Relaxed surfaces of Mg3AlZn16O21H20F19 (P1)

Miller indices refer to the conventional cell with roughly a = 8.0 Å, b = 9.1 Å, c = 10.4 Å, alpha = 80.7°, beta = 107.9°, gamma = 98.6°. A slab's termination, or an adsorbate's site, needn't be the most stable one. Unless it was free, the lattice is the bulk crystal's, which may come from another functional.

A (001) slab (2 Al, 38 F, 40 H, 6 Mg, 42 O and 32 Zn atoms), relaxed in r2SCAN with the first 89 atoms held:
160
Lattice="7.9845 0 0 -1.3919 9.0261 0 0 0 33.6268" pbc="T T F"
Mg 2.794 8.939 11.429
H 0.616 3.473 11.527
H 0.246 0.176 11.719
F 3.581 1.814 11.682
O 0.601 6.147 11.898
Zn 4.762 3.683 11.991
O 0.632 0.95 12.172
O 5.989 5.415 12.246
H 1.059 6.917 12.281
Zn 5.057 7.205 12.515
O 5.814 0.075 12.68
F 2.96 4.469 12.811
Zn 6.926 1.775 12.894
F 0.113 3.814 13.139
F 1.682 8.371 13.102
H 2.914 2.066 13.243
Al -0.505 5.555 13.46
H 5.437 0.081 13.581
F -0.952 7.417 13.637
O 5.454 2.874 13.681
H 3.587 5.779 13.692
Mg 1.441 0.275 13.924
H 5.863 3.686 14.145
O 3.942 6.597 14.089
O 2.558 2.019 14.15
Zn 1.821 3.876 14.523
O 1.064 5.804 14.557
F 7.751 1.057 14.727
O 6.455 4.988 14.84
Mg 2.323 7.504 14.916
F 4.828 0.159 15.152
Zn 4.27 2.225 15.239
H 6.268 7.773 15.261
H 0.7 5.819 15.468
F 3.562 4.191 15.588
H 0.403 2.358 15.708
Zn 4.919 5.901 15.726
O 0.731 8.523 15.665
H 2.51 0.273 16.111
O 0.726 3.191 16.099
O 5.887 7.714 16.151
Zn 6.495 0.492 16.513
O 5.831 2.365 16.532
Zn 6.97 4.118 16.558
F 2.956 6.785 16.663
F 3.109 1.628 16.964
F 0.209 5.878 17.108
H 2.958 4.372 17.175
Zn -0.387 7.886 17.239
H 5.441 2.426 17.426
O 5.462 5.123 17.546
F 0.291 0.825 17.601
H 3.64 8.035 17.662
Zn 1.456 2.638 17.912
H 5.904 5.872 17.981
O 2.622 4.336 18.093
O 3.972 8.85 18.087
Zn 1.842 6.157 18.415
O 1.142 8.037 18.563
F -0.287 3.425 18.695
Zn 3.681 0.714 18.758
F 6.411 7.26 19.003
F 4.891 2.478 19.053
Zn 4.346 4.51 19.127
H 7.655 0.927 19.177
H 0.716 8.052 19.44
F 3.635 6.488 19.548
O 2.154 1.747 19.598
H 0.386 4.71 19.648
Zn 4.777 8.255 19.869
H 2.593 2.506 20.027
O 7.297 0.908 20.087
O 0.743 5.515 20.077
Zn 6.555 2.777 20.34
O 5.868 4.675 20.471
F 4.403 0.035 20.678
Zn 6.994 6.349 20.771
F 3.184 3.902 20.878
H 3.125 6.642 21.126
F 0.139 8.2 21.071
Mg 0.996 1.129 21.233
H 5.411 4.689 21.331
H 5.041 1.392 21.523
F 0.392 3.03 21.485
O 5.396 7.363 21.702
Zn 1.573 4.899 21.795
O 5.427 2.166 21.976
O 2.799 6.631 22.05
H 5.854 8.133 22.085
F 6.121 0.517 7.218
H 6.092 3.166 7.247
F 3.458 5.23 7.19
H -0.793 7.102 7.643
F 2.202 8.638 7.664
H 1.52 3.014 7.834
O 0.816 3.684 7.771
Zn 2.874 6.917 7.892
H 1.271 4.514 7.988
O 5.739 3.198 8.145
Zn 4.673 1.323 8.247
O -0.681 7.755 8.336
Zn 4.901 4.927 8.663
F 2.993 2.175 8.805
Zn 5.648 8.671 8.77
O 4.557 6.874 8.886
F 1.593 6.014 9.153
F 0.109 1.357 9.258
Zn -0.496 3.291 9.343
H 1.327 8.779 9.3
F 6.813 5.208 9.651
H 4.278 6.956 9.818
O 5.433 0.479 9.871
H 3.532 3.44 9.866
Zn -0.063 7.05 10.067
H 5.875 1.219 10.324
O 3.888 4.265 10.258
O 1.126 8.741 10.252
Zn 1.744 1.554 10.553
O 1.083 3.465 10.67
F 6.233 7.84 10.914
F 6.359 2.721 11.032
Zn 2.179 5.139 11.012
F 3.324 6.963 11.25
H 6.319 5.433 11.328
Zn 1.908 8.467 22.331
O 2.624 1.334 22.456
F -0.247 5.639 22.613
Zn 3.769 3.007 22.699
F 7.833 0.574 22.899
F 4.866 5.039 22.986
H -0.278 3.314 23.174
H 2.208 1.314 23.339
Al 4.285 6.786 23.279
H 0.387 7.006 23.387
F 3.821 8.597 23.41
O 2.264 4.104 23.452
Mg 6.23 1.475 23.816
O 0.719 7.839 23.765
H 2.597 4.947 23.878
O 7.377 3.251 24.09
O 5.851 7.007 24.363
F 4.578 2.337 24.508
Zn 6.739 5.145 24.503
O 3.245 6.242 24.731
Mg -0.885 8.686 24.766
F 1.568 1.344 24.887
Zn 1.156 3.45 25.056
H 5.475 7.029 25.257
F 0.543 5.372 25.43
Zn 1.743 7.338 25.438
O 6.814 0.536 25.474
Zn 3.736 4.738 25.852
Zn 3.291 1.638 26.04
H 3.593 9.022 25.963
O 5.604 4.904 26.121
O 2.645 8.971 26.195
H 6.983 1.022 26.282
O 2.598 3.343 26.345
F 0.046 7.951 26.296
H 6.012 4.448 26.859

A (001) slab (2 Al, 38 F, 40 H, 6 Mg, 42 O and 32 Zn atoms), relaxed in r2SCAN with the first 101 atoms held:
160
Lattice="7.9845 0 0 -1.3919 9.0261 0 0 0 34.9446" pbc="T T F"
Mg 2.794 8.939 11.429
H 0.616 3.473 11.527
H 0.246 0.176 11.719
F 3.581 1.814 11.682
O 0.601 6.147 11.898
Zn 4.762 3.683 11.991
O 0.632 0.95 12.172
O 5.989 5.415 12.246
H 1.059 6.917 12.281
Zn 5.057 7.205 12.515
O 5.814 0.075 12.68
F 2.96 4.469 12.811
Zn 6.926 1.775 12.894
F 0.113 3.814 13.139
F 1.682 8.371 13.102
H 2.914 2.066 13.243
Al -0.505 5.555 13.46
H 5.437 0.081 13.581
F -0.952 7.417 13.637
O 5.454 2.874 13.681
H 3.587 5.779 13.692
Mg 1.441 0.275 13.924
H 5.863 3.686 14.145
O 3.942 6.597 14.089
O 2.558 2.019 14.15
Zn 1.821 3.876 14.523
O 1.064 5.804 14.557
F 7.751 1.057 14.727
O 6.455 4.988 14.84
Mg 2.323 7.504 14.916
F 4.828 0.159 15.152
Zn 4.27 2.225 15.239
H 6.268 7.773 15.261
H 0.7 5.819 15.468
F 3.562 4.191 15.588
H 0.403 2.358 15.708
Zn 4.919 5.901 15.726
O 0.731 8.523 15.665
H 2.51 0.273 16.111
O 0.726 3.191 16.099
O 5.887 7.714 16.151
Zn 6.495 0.492 16.513
O 5.831 2.365 16.532
Zn 6.97 4.118 16.558
F 2.956 6.785 16.663
F 3.109 1.628 16.964
F 0.209 5.878 17.108
H 2.958 4.372 17.175
Zn -0.387 7.886 17.239
H 5.441 2.426 17.426
O 5.462 5.123 17.546
F 0.291 0.825 17.601
H 3.64 8.035 17.662
Zn 1.456 2.638 17.912
H 5.904 5.872 17.981
O 2.622 4.336 18.093
O 3.972 8.85 18.087
Zn 1.842 6.157 18.415
O 1.142 8.037 18.563
F -0.287 3.425 18.695
Zn 3.681 0.714 18.758
F 6.411 7.26 19.003
F 4.891 2.478 19.053
Zn 4.346 4.51 19.127
H 7.655 0.927 19.177
H 0.716 8.052 19.44
F 3.635 6.488 19.548
O 2.154 1.747 19.598
H 0.386 4.71 19.648
Zn 4.777 8.255 19.869
H 2.593 2.506 20.027
O 7.297 0.908 20.087
O 0.743 5.515 20.077
Zn 6.555 2.777 20.34
O 5.868 4.675 20.471
F 4.403 0.035 20.678
Zn 6.994 6.349 20.771
F 3.184 3.902 20.878
H 3.125 6.642 21.126
F 0.139 8.2 21.071
Mg 0.996 1.129 21.233
H 5.411 4.689 21.331
H 5.041 1.392 21.523
F 0.392 3.03 21.485
O 5.396 7.363 21.702
Zn 1.573 4.899 21.795
O 5.427 2.166 21.976
O 2.799 6.631 22.05
H 5.854 8.133 22.085
Zn 1.867 8.421 22.319
O 2.624 1.291 22.483
F -0.23 5.685 22.615
Zn 3.736 2.991 22.698
F 7.868 0.561 22.906
F 4.907 5.03 22.943
H -0.276 3.283 23.047
Al 4.289 6.771 23.264
H 2.248 1.297 23.385
F 3.842 8.633 23.441
O 2.264 4.09 23.485
H 0.397 6.995 23.496
F 5.751 0.494 7.194
H 6.202 3.386 7.239
H -0.535 8.189 7.688
O 5.905 3.382 8.156
O 4.197 6.607 8.213
O -1.016 7.624 8.297
Zn 4.93 1.654 8.453
H 3.271 6.57 8.512
Zn 5.19 8.262 8.595
F 3.137 2.145 8.836
Zn 5.04 5.087 8.864
F 0.162 1.521 9.094
F 1.576 6.097 9.258
H 1.466 8.843 9.294
Zn -0.478 3.317 9.491
F 6.844 5.24 9.717
O 5.478 0.378 9.844
H 3.541 3.48 9.841
Zn -0.037 7.099 9.971
O 1.135 8.79 10.198
H 6.146 0.868 10.345
O 3.924 4.276 10.263
Zn 1.721 1.573 10.508
O 1.097 3.485 10.672
F 6.231 7.793 10.883
F 6.336 2.679 11.011
Zn 2.202 5.245 10.978
H 6.351 5.492 11.348
F 3.333 6.989 11.278
Mg 6.231 1.483 23.738
O 0.784 7.81 23.854
O 7.342 3.206 23.953
H 2.668 4.918 23.954
Zn 6.559 5.034 24.438
O 5.857 7.023 24.372
F 4.526 2.213 24.52
O 3.224 6.241 24.631
Mg -0.786 8.684 24.739
F 1.62 1.366 24.861
Zn 1.083 3.453 24.957
H 2.717 8.875 24.959
F 0.354 5.308 25.321
H 5.574 7.099 25.301
O 6.993 0.754 25.501
Zn 1.532 6.982 25.698
O 2.487 8.905 25.9
H 7.44 1.463 25.977
O 5.497 4.6 26.035
Zn 3.335 1.768 26.189
Zn 3.979 5.665 26.335
H 5.542 3.733 26.449
F -0.127 7.91 26.357
O 2.091 3.142 26.57
Zn 5.641 0.082 26.748
H 2.196 3.951 27.102
F 4.856 7.365 27.095
O 2.304 5.848 27.246
F 4.958 1.773 27.425
H 2.322 6.243 28.12

A (101) slab (2 Al, 38 F, 40 H, 6 Mg, 42 O and 32 Zn atoms), relaxed in r2SCAN with the first 64 atoms held:
160
Lattice="9.1328 0 0 2.9049 14.6295 0 0 0 24.6736" pbc="T T F"
O 11.748 13.927 10.332
F 10.213 6.635 10.353
H 7.944 7.321 10.453
H 8.603 10.828 10.521
O 2.666 9.104 10.555
Zn 10.494 12.36 10.615
F 6.395 1.032 10.75
Mg 8.409 1.312 10.715
F 1.247 1.71 10.697
Mg 9.185 4.957 10.787
Zn 9.846 8.817 10.789
O 7.944 8.203 10.856
H 2.785 9.983 10.966
H 3.298 13.806 11.019
O 9.359 10.777 11.14
F 8.016 3.314 11.163
O 5.447 9.743 11.345
F 3.966 2.622 11.395
H 1.598 3.217 11.439
Zn 4.225 8.088 11.508
O 5.574 5.032 11.571
H 2.269 6.678 11.636
Zn 5.012 11.691 11.716
F 2.92 11.471 11.814
F 7.075 12.27 11.761
Zn 2.914 0.839 11.9
O 1.606 4.092 11.872
Zn 3.554 4.672 11.851
H 5.644 5.907 12.008
H 6.121 9.625 12.037
O 3.043 6.609 12.225
F 4.588 13.785 12.184
F 9.713 13.194 12.448
O 8.312 5.711 12.451
H 5.165 2.604 12.598
H 7.305 13.684 12.609
O 8.321 0.937 12.739
Zn 6.35 0.576 12.843
Mg 7.062 4.156 12.845
Zn 7.853 7.658 12.813
F 9.904 8.202 12.81
F 5.778 7.361 12.906
Zn 8.647 11.448 12.935
H 9.02 5.638 13.118
O 7.344 14.544 13.078
H 8.384 1.817 13.159
O 5.919 2.518 13.211
F 7.415 9.782 13.272
O 2.009 1.556 13.53
F 3.429 9.065 13.505
H 10.099 9.702 13.579
H 10.957 13.139 13.636
O 4.943 11.456 13.739
Zn 0.698 0.073 13.807
Zn 1.548 3.542 13.835
F 3.599 4.073 13.827
F 8.554 3.308 13.93
Zn 2.962 11.079 13.902
Zn 2.385 7.351 13.998
O 10.135 10.577 14.016
H 5.026 12.366 14.076
H 2.75 1.475 14.228
F 1.135 5.618 14.285
O 11.664 13.072 14.307
H 10.228 11.292 6.627
O 9.301 11.454 6.82
H 9.573 7.394 6.875
F 7.752 4.23 7.069
O 9.361 6.53 7.236
H 5.478 5.116 7.255
H 6.326 8.641 7.307
F 11.079 13.861 7.541
Zn 7.52 6.384 7.642
F 7.271 13.218 7.634
Zn 9.214 13.235 7.636
O 7.184 8.471 7.718
O 5.663 5.849 7.848
Mg 8.427 10.04 7.816
F 5.871 1.24 7.928
O 2.973 7.474 7.944
Zn 7.046 2.778 8.025
H 3.877 7.178 8.135
H 8.501 0.894 8.204
H 9.282 4.358 8.23
F 1.653 0.198 8.272
O 3.201 2.689 8.403
F 4.831 9.813 8.427
Zn 1.727 6.122 8.483
F 9.914 9.142 8.572
Zn 2.936 9.318 8.636
O 8.583 1.754 8.666
Zn 1.383 2.247 8.682
H 3.273 3.619 8.665
Zn 3.532 13.212 8.725
F 2.499 11.405 8.797
O 9.975 4.344 8.914
H 5.064 11.377 9.239
F 7.455 10.779 9.264
O 5.896 3.591 9.432
H 2.848 0.251 9.478
Zn 4.628 1.851 9.465
Zn 6.977 12.909 9.601
O 9.001 13.238 9.626
F 3.706 5.095 9.654
Al 5.499 5.527 9.708
F 7.517 5.71 9.704
Zn 6.268 8.845 9.696
O 5.066 12.248 9.686
H 9.081 14.157 9.947
O 5.235 7.252 10.027
O 3.606 0.224 10.105
H 6.447 3.414 10.214
H 4.822 8.926 14.441
F 6.222 4.882 14.464
H 3.875 5.579 14.496
O 7.668 12.325 14.627
O 7.856 7.389 14.839
F 5.386 13.832 14.892
Zn 5.17 2.967 15.048
O 3.902 6.442 14.954
Zn 5.921 6.864 15.023
Zn 6.477 10.655 15.002
Al 7.23 14.248 15.008
H 7.875 8.292 15.213
O 5.45 8.894 15.191
F 9.104 14.466 15.192
O 3.941 1.389 15.253
H 8.328 12.199 15.337
F 8.88 0.732 15.682
O 10.505 8.098 15.746
O 1.333 3.321 15.891
Zn 9.35 6.475 15.94
Mg 9.976 10.156 15.945
Zn 8.454 3.278 16.014
F 8.095 9.836 16.026
Mg 10.922 13.629 16.042
H 6.82 1.568 16.063
F 2.8 10.426 16.135
O 6.728 2.512 16.238
H 1.534 4.193 16.308
H 2.066 7.957 16.417
F 9.826 12.062 16.43
Zn 2.87 2.242 16.619
O 8.331 5.082 16.741
Zn 4.408 9.421 16.734
O 4.151 3.829 16.79
F 5.443 11.036 16.828
O 6.973 13.707 16.79
H 7.413 5.359 16.888
Zn 3.822 5.87 16.865
F 1.91 5.658 17.049
F 5.753 6.262 16.975
Zn 5.059 13.784 17.085
H 3.358 12.151 17.236
O 3.318 13.114 17.233
H 4.895 3.63 17.375
F 3.56 7.93 17.508
H 7.455 14.181 17.47
O 2.225 0.962 17.894
H 1.387 1.22 18.286

A (110) slab (2 Al, 38 F, 40 H, 6 Mg, 42 O and 32 Zn atoms), relaxed in r2SCAN with the first 67 atoms held:
160
Lattice="10.3813 0 0 -3.9384 12.4047 0 0 0 26.9403" pbc="T T F"
F 0.679 6.838 11.139
Zn 6.478 0.636 11.187
O -2.111 6.888 11.317
H 1.49 0.674 11.501
O 5.73 8.318 11.476
H 0.842 3.753 11.556
H 4.769 8.248 11.632
Zn -0.688 8.294 11.668
F 3.059 8.394 11.7
O 0.585 9.873 11.74
Al 6.433 3.654 11.802
F 5.76 11.398 11.844
Zn -0.798 11.341 11.938
F -2.21 9.795 11.955
H 4.08 11.381 11.994
O 3.112 11.363 12.127
F 4.651 0.456 12.209
Zn 6.526 6.663 12.346
O 1.885 0.457 12.369
O 9.716 1.922 12.613
H 1.523 6.679 12.647
H 0.944 9.767 12.641
Zn 3.251 1.932 12.738
H 8.765 1.864 12.796
F 6.956 2.127 12.848
O 4.687 3.505 12.774
Zn 6.255 9.63 12.946
F 1.814 3.435 13.033
F -0.684 4.994 13.016
Zn 3.199 4.978 13.022
H 7.989 4.867 13.09
O 7.016 4.844 13.206
F 4.628 6.49 13.321
Zn 0.129 0.268 13.41
O 1.912 6.486 13.525
H 5.412 0.192 13.73
H 4.999 3.39 13.69
O -0.677 7.944 13.706
H -1.643 7.864 13.839
F 7.033 7.911 13.91
Zn 3.208 7.974 13.887
O 4.497 9.495 14.013
Zn -0.143 3.255 14.058
F -0.685 11.008 14.068
Zn 3.172 10.986 14.133
F 1.73 9.448 14.158
H -2.397 10.917 14.19
O -3.368 10.949 14.294
F 8.504 0.17 14.435
Zn 0.08 6.269 14.514
O 5.813 0.047 14.609
O 3.307 1.581 14.741
H 5.421 6.263 14.806
H 2.34 1.531 14.877
Mg 7.14 1.572 14.919
H 4.904 9.342 14.937
F 0.649 1.537 15.019
O 8.483 3.08 15.068
H 1.617 4.527 15.231
F 3.351 4.533 15.16
Zn -0.209 9.268 15.155
F 5.753 3.042 15.266
Mg 7.167 4.607 15.334
O 0.656 4.554 15.394
F -1.843 6.044 15.491
Zn 0.054 12.283 15.599
O 5.783 6.051 15.686
H 4.502 1.287 7.006
F -1.787 11.814 7.52
H 1.001 2.47 7.912
O 4.605 1.342 7.96
H 3.809 7.333 8.112
O 1.905 2.584 8.208
O 6.803 4.24 8.37
Zn 5.491 2.866 8.558
F 4.145 4.333 8.699
F 1.624 5.698 8.651
Zn 2.762 0.983 8.768
Zn 5.674 5.746 8.81
Zn -1.58 10.456 8.83
O 4.404 7.227 8.862
H 1.023 8.643 9.001
F 6.959 7.294 9.078
H 7.766 1.011 9.186
H 7.383 4.125 9.16
O 1.963 8.678 9.216
Zn 2.166 4.028 9.509
Mg 5.636 8.679 9.504
F -0.868 8.849 9.513
O 6.958 10.232 9.546
F 4.36 10.222 9.719
F 1.866 11.713 9.811
H 0.272 11.798 9.822
F 0.438 0.825 10.011
O 8.221 0.839 10.018
Zn 2.378 6.964 9.977
Mg 5.656 11.729 9.951
O -0.709 11.857 9.953
H 7.921 7.123 10.424
H -3.072 10.026 10.437
O 5.715 2.42 10.56
Zn 9.426 2.388 10.636
Mg 2.392 9.993 10.622
H 4.737 2.334 10.702
F 3.145 2.351 10.677
O 0.43 3.861 10.672
H 3.943 5.218 10.785
O 8.023 3.785 10.874
F 5.758 5.181 10.943
Zn -0.994 5.242 11.009
O 3.011 5.328 11.014
H 8.865 2.973 15.953
O 3.341 7.612 15.992
F 0.639 7.556 16.113
H 2.377 7.561 16.094
H 5.365 12.362 16.128
Mg 3.972 2.88 16.207
Zn 6.943 7.62 16.199
H 1.585 10.522 16.161
O -1.95 9.1 16.276
O 5.615 9.076 16.344
Zn 6.904 10.525 16.266
O 0.651 10.544 16.446
F 3.269 10.334 16.46
F -1.859 12.018 16.644
Zn 4.11 5.872 16.821
Zn 0.807 1.12 17.003
H -0.924 5.924 17.044
O 5.843 12.15 16.952
O 7.199 1.124 17.066
F 4.544 1.209 17.071
H 6.224 1.084 17.206
H -1.612 9.012 17.182
F 7.305 4.148 17.258
Al 4.09 8.877 17.272
O 2.005 2.651 17.365
Zn 0.768 4.238 17.363
F -0.616 2.704 17.503
O 4.402 4.166 17.667
H 5.331 4.103 17.909
O -0.542 5.711 17.924
F 2.079 5.697 17.861
Zn 0.796 7.232 18.08
H 2.54 2.609 18.168
O 7.258 7.07 18.174
F 4.611 7.405 18.222
Zn 3.998 11.898 18.162
O 2.317 8.576 18.315
Zn 1.075 10.175 18.317
Zn 7.947 2.389 18.398
H 6.35 7.198 18.49
Zn 7.966 5.436 18.698
F -0.272 8.81 18.721
O 4.458 10.058 18.678
F 2.08 11.6 18.953
H 5.313 9.954 19.098
H 2.727 8.503 19.186
F 8.548 0.853 19.454
O 7.867 3.836 19.701
H 8.243 3.684 20.568

A (011) slab (2 Al, 38 F, 40 H, 6 Mg, 42 O and 32 Zn atoms), relaxed in r2SCAN with the first 90 atoms held:
160
Lattice="7.9845 0 0 1.798 12.5345 0 0 0 30.9649" pbc="T T F"
H 6.839 0.403 11.429
O 4.42 4.92 11.595
F 3.48 11.337 11.641
Zn 0.368 2.191 11.775
O 7.26 5.838 11.869
O 6.22 12.124 11.949
Mg 4.121 9.379 12.093
F 2.007 6.651 12.188
O 7.225 0.531 12.317
Zn 6.144 4.22 12.376
H 8.066 9.277 12.519
H 5.844 11.422 12.515
F 4.754 7.565 12.619
F 2.189 1.453 12.688
H 7.702 5.965 12.727
H 2.184 3.937 12.857
Mg 1.847 11.274 12.881
F 4.982 2.471 12.991
O 7.685 8.544 13.028
Zn 3.64 5.803 13.22
O 7.666 3.271 13.342
Zn 5.534 0.48 13.412
O 2.529 9.428 13.357
F 5.235 10.242 13.556
O 2.541 4.103 13.754
Zn 1.411 7.801 13.839
H 1.522 0.389 13.858
H 7.209 2.608 13.888
F 8.157 11.134 13.993
F 5.433 5.123 14.185
H 5.438 7.562 14.22
H 2.916 9.563 14.242
Zn 3.371 2.375 14.342
F 8.208 6.031 14.449
O 2.964 12.184 14.386
Zn 6.901 9.385 14.663
O 4.062 0.549 14.762
Zn 0.807 4.08 14.838
O 2.94 6.858 14.783
O 5.77 7.738 15.122
F 6.705 1.559 15.16
Zn 4.676 11.461 15.225
H 4.923 3.985 15.288
H 2.514 6.182 15.341
F 1.568 2.224 15.468
F 8.681 8.741 15.602
H 8.794 11.178 15.622
H 4.471 0.693 15.687
Zn 6.575 5.973 15.767
F 3.515 9.74 15.833
O 4.597 3.255 15.855
Zn 0.429 0.515 16.071
O 6.237 10.537 16.14
O 7.194 3.984 16.211
Zn 4.087 7.767 16.236
F 1.937 4.999 16.473
O 9.117 11.39 16.517
Al 6.087 2.393 16.722
H 8.061 7.572 16.664
H 5.847 9.876 16.745
F 4.809 5.843 16.901
H 2.195 2.351 17.042
F 3.968 12.413 16.981
O 5.063 0.96 17.138
H 7.652 4.163 17.052
O 7.703 6.848 17.216
Zn 1.862 9.628 17.214
Zn 3.665 4.16 17.423
Zn 7.377 11.609 17.528
O 7.657 1.69 17.6
O 2.56 7.754 17.568
F 5.297 8.636 17.799
O 2.55 2.55 17.928
Mg 1.402 6.091 18.103
H 3.364 11.285 18.111
H 7.293 0.987 18.179
F 5.64 3.415 18.289
F 8.104 9.505 18.318
Zn 3.527 0.836 18.404
H 2.999 7.892 18.428
H 5.447 6.027 18.489
F 8.275 4.427 18.701
O 3.028 10.544 18.654
Zn 6.961 7.815 18.835
O 5.868 11.462 18.929
O 3.03 5.213 19.009
Mg 0.932 2.469 19.153
F 8.599 12.276 19.248
O 5.833 6.155 19.377
Zn 4.752 9.844 19.436
H 6.79 1.585 7.106
O 6.997 1.603 8.041
F 2.124 8.379 8.234
H 7.304 9.613 8.282
H 2.09 5.37 8.437
F 4.51 3.671 8.559
Zn 7.809 0.085 8.945
O 7.816 10.186 8.856
O 2.284 10.867 9.059
Zn 5.576 2.186 9.287
O 2.385 5.552 9.337
Zn 3.33 7.306 9.315
H 3.218 10.929 9.302
F 5.082 11.887 9.433
H 1.276 1.957 9.517
F 5.111 6.898 9.735
Al 9.264 9.335 9.651
F 6.098 0.245 9.983
H 5.37 9.085 9.956
O 1.057 1.232 10.113
O 8.334 7.815 10.136
Zn 3.368 3.94 10.183
Zn 6.731 11.085 10.268
O 3.94 2.07 10.529
Zn 8.826 6.014 10.611
F 6.718 3.073 10.706
O 2.821 8.668 10.662
O 5.696 9.392 10.809
Mg 2.759 0.391 11.005
H 4.762 5.667 11.058
F 1.517 3.902 11.155
Zn 6.769 7.78 11.309
H 2.365 8.087 11.298
F 8.787 10.322 11.252
H 4.343 2.156 11.416
H 2.65 4.47 19.525
F 1.647 0.69 19.599
H 4.984 2.279 19.571
F 8.785 7.054 19.729
H 9.05 9.752 19.734
H 6.271 11.626 19.799
O 4.516 1.627 20.117
Mg 6.724 4.412 20.074
F 3.615 7.993 20.093
O 7.342 2.541 20.447
Zn 4.127 6.06 20.379
O 6.278 8.833 20.422
Zn 2.537 11.561 20.428
F 2.088 3.377 20.527
O 9.322 9.787 20.673
Zn 6.184 0.754 21.027
H 5.767 8.244 20.985
F 4.967 4.353 21.115
Zn 1.835 7.972 21.188
F 4.076 10.554 21.177
H 7.716 2.448 21.331
Zn 7.576 9.81 21.537
F 6.951 11.56 21.621
Zn 3.996 2.643 21.736
O 7.791 5.126 21.67
O 7.885 0.127 21.8
H 7.698 6.049 21.932
O 2.728 6.289 21.885
Zn 1.536 4.565 22.056
F 8.263 8.198 22.489
F 5.401 1.733 22.66
H 3.148 6.364 22.749
H 9.586 12.25 22.66
O 2.812 3.529 23.013
H 2.576 3.025 23.794

A (010) slab (2 Al, 38 F, 40 H, 6 Mg, 42 O and 32 Zn atoms), relaxed in r2SCAN with the first 100 atoms held:
160
Lattice="7.9845 0 0 3.1898 9.8791 0 0 0 33.7451" pbc="T T F"
O 3.791 2.182 11.389
F 9.336 7.253 11.435
F 4.806 4.873 11.619
O 10.322 9.831 11.565
H 4.249 1.706 12.105
F 6.519 2.705 12.297
F 2.238 0.299 12.435
Zn 8.246 1.439 12.363
H 7.096 4.341 12.351
O 7.521 5.213 12.444
O 4.283 7.647 12.421
Mg 8.703 8.898 12.364
Zn 3.172 3.891 12.499
Zn 5.993 6.546 12.457
H 2.035 6.108 12.553
H 4.663 8.523 12.589
F 1.407 2.989 13.2
O 2.367 5.586 13.31
O 7.111 8.03 13.283
F 4.872 0.712 13.447
H 7.498 7.491 13.998
F 9.816 8.457 14.003
H 7.235 0.147 14.119
O 4.3 3.467 14.139
Zn 8.669 4.81 14.11
O 7.612 1.042 14.224
Mg 5.984 2.303 14.218
Zn 3.498 7.066 14.166
H 4.658 4.368 14.27
Mg 6.429 9.661 14.269
H 2.044 1.983 14.442
F 5.279 5.945 14.363
F 4.754 8.769 14.947
O 7.141 3.85 15.032
O 2.43 1.438 15.155
F 8.096 6.478 15.238
H 7.581 3.331 15.732
F 1.894 4.301 15.824
Zn 0.739 0.62 15.885
Zn 3.558 2.987 15.962
H 2.444 5.922 15.973
O 2.834 6.817 16.023
Zn 9.258 8.117 16.043
O 7.545 9.222 15.973
H 4.712 0.238 16.131
F 5.379 1.818 16.073
Zn 6.444 5.413 16.124
H 5.391 7.635 16.117
F 4.701 4.539 16.808
O 5.714 7.144 16.896
O 10.442 9.583 16.878
F 8.172 2.314 17.013
H 10.851 9.022 17.628
H 2.414 1.768 17.738
O 2.871 2.623 17.83
Zn 1.349 3.977 17.832
O 7.61 5.025 17.786
Zn 3.974 6.575 17.759
Zn 6.809 8.623 17.77
F 1.911 0.126 17.878
Zn 6.56 1.281 17.889
H 7.946 5.931 17.936
H 5.374 3.435 17.966
F 8.55 7.528 17.951
F 4.758 0.371 18.569
O 2.465 5.47 18.634
O 5.73 2.91 18.713
O 3.459 8.172 18.834
H 2.907 4.947 19.325
F 5.196 5.812 19.438
Zn 3.997 2.119 19.454
O 7.787 0.815 19.577
Zn 6.83 4.481 19.554
Zn 9.907 7.181 19.631
H 5.688 7.447 19.581
Al 4.483 9.472 19.567
H 8.113 1.731 19.702
F 8.623 3.315 19.743
O 6.052 8.353 19.678
H 8.575 9.214 19.761
O 2.399 1.071 20.346
F 7.944 6.142 20.393
O 8.93 8.72 20.523
F 3.414 3.762 20.576
H 2.857 0.595 21.063
Zn 6.855 0.328 21.32
F 5.127 1.593 21.255
H 5.704 3.23 21.308
Mg 7.311 7.787 21.322
O 6.129 4.102 21.401
Zn 4.601 5.435 21.415
O 2.891 6.536 21.378
F 4.035 9.067 21.393
Zn 1.78 2.779 21.457
H 8.628 4.997 21.511
H 3.271 7.412 21.546
F 7.999 1.878 22.158
O 5.719 6.919 22.24
O 8.96 4.475 22.267
F 6.67 9.48 22.405
H 7.607 7.491 7.773
O 7.071 8.275 7.949
F 1.326 3.271 8.077
H 3.795 2.927 8.451
O 4.123 3.78 8.775
Zn 2.599 4.903 8.834
O 9.052 6.034 8.827
H 6.716 4.508 8.917
H 9.39 6.949 8.881
Zn 5.488 7.854 8.934
Zn 8.177 9.594 8.941
F 3.478 1.119 8.994
F 9.853 8.638 9.008
Zn 8.008 2.453 9.146
F 6.295 1.455 9.299
O 3.964 6.644 9.432
O 6.967 4.063 9.737
O 4.828 9.304 9.945
H 4.386 6.086 10.107
Zn 5.205 3.265 10.361
F 6.597 6.904 10.491
Al 2.698 0.693 10.596
O 1.222 1.94 10.641
Zn 8.232 5.622 10.582
Zn 3.28 8.279 10.589
H 6.806 0.418 10.777
H 1.574 2.846 10.795
F 1.999 4.392 10.834
H 7.061 8.525 10.779
O 7.434 9.428 10.833
F 8.437 7.384 22.911
O 2.973 2.397 22.997
H 3.299 3.313 23.043
H 6.081 6.384 22.967
H 9.014 8.896 23.02
Zn 7.335 3.693 23.107
Mg 4.565 1.128 23.188
Zn 2.068 6.001 23.159
O 9.393 9.785 23.177
F 3.838 4.855 23.31
Mg 5.129 8.527 23.34
H 0.645 0.882 23.475
F 3.425 7.645 23.86
O 5.839 2.594 24.008
O 1.016 0.36 24.216
F 6.424 5.176 24.417
H 6.337 2.16 24.711
Zn 10.564 9.261 24.699
Zn 2.199 2.042 24.813
F 8.547 3.101 24.792
Zn 4.866 4.114 24.817
O 6.319 8.102 24.941
F 3.766 0.844 24.99
O 9.288 5.857 24.965
Zn 7.969 7.223 25.015
H 8.995 4.947 25.118
H 6.525 8.989 25.281
F 3.375 3.483 25.749
O 9.315 8.542 25.905
H 9.773 7.969 26.529
